Relaxed crystal structures

La3Nb8O24 (C2/m), relaxed in r2SCAN+rVV10:
{"group": "C2/m", "cell": {"a": 15.682, "b": 7.817, "c": 8.87, "beta": 116.19}, "sites": [["La", "2a", 0, 0, 0], ["La", "4i", 0.2478, 0, -0.0005], ["Nb", "8j", 0.0581, 0.2541, 0.7392], ["Nb", "8j", 0.1882, 0.2529, 0.2606], ["O", "4f", 0.25, 0.25, 0.5], ["O", "4h", 0, 0.2697, 0.5], ["O", "4i", 0.0652, 0, 0.7536], ["O", "4i", 0.1865, 0, 0.2398], ["O", "4i", 0.3156, 0, 0.7792], ["O", "4i", 0.4239, 0, 0.2145], ["O", "8j", 0.0577, 0.24, 0.2315], ["O", "8j", 0.1278, 0.2215, -0.0004], ["O", "8j", 0.1944, 0.2498, 0.7771]]}

La2CuO4 (I4/mmm), relaxed in r2SCAN+rVV10:
{"group": "I4/mmm", "cell": {"a": 3.982, "c": 12.55}, "sites": [["La", "4e", 0, 0, 0.352], ["Cu", "2a", 0, 0, 0], ["O", "4c", 0, 0.5, 0], ["O", "4d", 0, 0.5, 0.25]]}

La2CuO4 (Cmce), relaxed in r2SCAN+rVV10:
{"group": "Cmce", "cell": {"a": 5.309, "b": 13.117, "c": 5.41}, "sites": [["La", "8f", 0, 0.3612, 0.0093], ["Cu", "4a", 0, 0, 0], ["O", "8e", 0.25, 0.0087, 0.25], ["O", "8f", 0, 0.1849, -0.0446]]}

La7Mo7O30 (R-3), relaxed in r2SCAN+rVV10:
{"group": "R-3", "cell": {"a": 16.988, "c": 6.822}, "sites": [["La", "3a", 0, 0, 0], ["La", "18f", 0.0145, 0.2182, 0.3323], ["Mo", "3b", 0, 0, 0.5], ["Mo", "18f", 0.0096, 0.1972, 0.8299], ["O", "18f", 0.0349, 0.9284, 0.3148], ["O", "18f", 0.0411, 0.4198, 0.6638], ["O", "18f", 0.0528, 0.5933, 0.9785], ["O", "18f", 0.0567, 0.8846, 0.9623], ["O", "18f", 0.0971, 0.2414, 0.6411]]}

Li4Sr3La5O12 (Pm), relaxed in r2SCAN+rVV10:
{"group": "Pm", "cell": {"a": 6.882, "b": 3.542, "c": 13.455, "beta": 90.01}, "sites": [["Li", "1a", 0, 0, 0], ["Li", "1a", 0.4912, 0, 0.7644], ["Li", "1b", 0.2439, 0.5, 0.2679], ["Li", "1b", 0.7436, 0.5, 0.4963], ["Sr", "1a", 0.0317, 0, 0.4133], ["Sr", "1a", 0.5321, 0, 0.349], ["Sr", "1b", 0.2065, 0.5, 0.8496], ["La", "1a", 0.3753, 0, 0.0894], ["La", "1a", 0.8751, 0, 0.6738], ["La", "1b", 0.361, 0.5, 0.5873], ["La", "1b", 0.7071, 0.5, 0.9161], ["La", "1b", 0.8596, 0.5, 0.1774], ["O", "1a", 0.1126, 0, 0.2291], ["O", "1a", 0.246, 0, 0.6976], ["O", "1a", 0.4443, 0, 0.906], ["O", "1a", 0.6126, 0, 0.5379], ["O", "1a", 0.7464, 0, 0.0589], ["O", "1a", 0.9319, 0, 0.8554], ["O", "1b", 0.1143, 0.5, 0.0307], ["O", "1b", 0.3002, 0.5, 0.4119], ["O", "1b", 0.4898, 0.5, 0.2013], ["O", "1b", 0.6223, 0.5, 0.7363], ["O", "1b", 0.8009, 0.5, 0.3555], ["O", "1b", 0.9867, 0.5, 0.5669]]}

Li4Sr3La5O12 (Pm), relaxed in r2SCAN+rVV10:
{"group": "Pm", "cell": {"a": 6.832, "b": 3.765, "c": 13.316, "beta": 90.05}, "sites": [["Li", "1a", 0, 0, 0], ["Li", "1a", 0.4998, 0, -0.0126], ["Li", "1b", 0.2471, 0.5, 0.4724], ["Li", "1b", 0.7505, 0.5, 0.4748], ["Sr", "1b", 0.2502, 0.5, 0.1313], ["La", "1b", 0.7489, 0.5, 0.1296], ["Sr", "1a", -0.0003, 0, 0.3383], ["La", "1a", 0.4982, 0, 0.342], ["La", "1a", -0.0002, 0, 0.6278], ["Sr", "1a", 0.4986, 0, 0.6309], ["La", "1b", 0.2485, 0.5, 0.8444], ["La", "1b", 0.7499, 0.5, 0.843], ["O", "1b", -0.0052, 0.5, -0.018], ["O", "1b", 0.5054, 0.5, -0.0128], ["O", "1a", 0.2459, 0, 0.4885], ["O", "1a", 0.7492, 0, 0.4856], ["O", "1a", -0.0137, 0, 0.1507], ["O", "1a", 0.5108, 0, 0.16], ["O", "1a", -0.0006, 0, 0.8125], ["O", "1a", 0.4987, 0, 0.8219], ["O", "1b", 0.2646, 0.5, 0.3209], ["O", "1b", 0.7378, 0.5, 0.3154], ["O", "1b", 0.2357, 0.5, 0.6649], ["O", "1b", 0.7631, 0.5, 0.6616]]}

Ba5La3Ga4O16 (P1), relaxed in r2SCAN+rVV10:
{"group": "P1", "cell": {"a": 5.92, "b": 7.336, "c": 10.058, "alpha": 89.66, "beta": 89.63, "gamma": 89.53}, "sites": [["Ba", "1a", 0, 0, 0], ["Ba", "1a", 0.0079, 0.1561, 0.3828], ["Ba", "1a", 0.4795, 0.821, 0.4916], ["Ba", "1a", 0.5025, 0.3238, 0.1591], ["Ba", "1a", 0.9779, 0.4985, 0.6558], ["La", "1a", 0.4702, 0.6604, 0.8743], ["La", "1a", 0.5069, 0.1624, 0.7786], ["La", "1a", 0.9763, 0.6549, 0.2736], ["Ga", "1a", 0.0012, 0.4486, 0.9894], ["Ga", "1a", 0.4793, 0.3875, 0.4958], ["Ga", "1a", 0.5033, 0.8672, 0.1549], ["Ga", "1a", 0.9767, 0.9385, 0.6685], ["O", "1a", 0.1282, 0.6694, 0.0306], ["O", "1a", 0.2345, 0.3545, 0.8842], ["O", "1a", 0.25, 0.9013, 0.2552], ["O", "1a", 0.2437, 0.8986, 0.7562], ["O", "1a", 0.2527, 0.4847, 0.3906], ["O", "1a", 0.3937, 0.156, 0.5383], ["O", "1a", 0.4838, 0.5103, 0.6565], ["O", "1a", 0.4877, 0.0111, 1.0028], ["O", "1a", 0.6291, 0.6467, 0.1056], ["O", "1a", 0.7394, 0.9461, 0.2582], ["O", "1a", 0.7416, 0.3959, 0.8976], ["O", "1a", 0.7329, 0.4515, 0.4025], ["O", "1a", 0.7517, 0.8462, 0.778], ["O", "1a", 0.8647, 0.1697, 0.6436], ["O", "1a", 0.9792, 0.8123, 0.5096], ["O", "1a", 0.9913, 0.3258, 0.1495]]}

Ba3La3Cu6O14 (Fmm2), relaxed in r2SCAN+rVV10:
{"group": "Fmm2", "cell": {"a": 7.684, "b": 7.83, "c": 23.202}, "sites": [["Ba", "4a", 0, 0, 0], ["Ba", "4a", 0, 0, 0.18], ["Ba", "4a", 0, 0, 0.5012], ["La", "4a", 0, 0, 0.3397], ["La", "4a", 0, 0, 0.6818], ["La", "4a", 0, 0, 0.8405], ["Cu", "8b", 0.25, 0.25, 0.0921], ["Cu", "8b", 0.25, 0.25, 0.2635], ["Cu", "8b", 0.25, 0.25, 0.4167], ["O", "8b", 0.25, 0.25, 0.013], ["O", "8b", 0.25, 0.25, 0.1714], ["O", "8c", 0, 0.2425, 0.7682], ["O", "8c", 0, 0.2488, 0.4057], ["O", "8d", 0.2171, 0, 0.598], ["O", "8d", 0.2482, 0, 0.7698], ["O", "8d", 0.2504, 0, 0.4069]]}
